RbKHfCl6 (I-4)

RbKHfCl6 was built from K2ZrCl6 (I4/m; itself a constructed crystal) by replacing 50% of the K by Rb in an ordered pattern, then replacing Zr by Hf.

The geometry is from r2SCAN (our DFT code, 500 eV cutoff) under symmetry constraints. Values from the hybrid HSE06 (our DFT code) and PBEsol (our DFT code) follow a separate relaxation.

Computing times, on virtual CPUs of a shared AMD EPYC server
Method | k-points | One run
r2SCAN (our DFT code) | 5×5×5 | 78 s on 1 CPU
r2SCAN (VASP) | 5×5×5 | not given
PBEsol (our DFT code) | 5×5×5 | 33 s on 1 CPU
LAK (VASP) | 5×5×5 | not given
HSE06 (our DFT code) | 3×3×3 | 76 s on 1 CPU
RS-DDH+SOC (our DFT code) | 3×3×3 | 3.3 min on 4 CPUs
One run is the wall time to compute the 9-atom cell from scratch, at fixed geometry with those k-points, plus any analysis of its bands, orbitals and charges, which differs between methods. One run of RS-DDH+SOC (our DFT code) leaves out the run for its permittivity. Semilocal runs correct the energies, forces and stresses of HSE06 (our DFT code) for a coarse k-mesh, and a single run's time leaves them out.

The crystal is tetragonal (I-4). Its primitive cell in JSON:
{"lattice_angstrom": [[-3.5477, 3.5477, 5.183], [3.5477, -3.5477, 5.183], [3.5477, 3.5477, -5.183]], "species": ["Cl", "Cl", "Cl", "Cl", "Cl", "Cl", "Rb", "K", "Hf"], "fractional": [[0.2373, 0.2373, 0.0], [0.7627, 0.7627, 0.0], [0.2748, 0.1979, 0.4823], [0.7155, 0.7925, 0.5177], [0.2075, 0.7252, 0.9231], [0.8021, 0.2845, 0.0769], [0.75, 0.25, 0.5], [0.25, 0.75, 0.5], [0.0, 0.0, 0.0]]}

Property | r2SCAN | HSE06 | PBEsol
Band gap (eV) | 4.65 | 5.66 | 4.14
Formation energy (eV/atom) | −2.278 | −2.130 | −2.033
Volume per atom (Å³) | 28.99 | 30.78 | 28.37
Bulk modulus (GPa) | 13 | n/a | 11

In r2SCAN the gap is direct; the valence edge is mainly Cl p; the conduction edge is mainly Hf d. The machine-learned potential PET-OMAD-S+D3(BJ) disagrees on the volume per atom, giving 25.96 Å³. The hybrid RS-DDH+SOC in our DFT code disagrees on the band gap, giving 7.13 eV.

At 0 K, PBEsol finds a vibration that is very soft or unstable, though local-orbital PBEsol in the program SIESTA finds no imaginary vibration at the zone centre.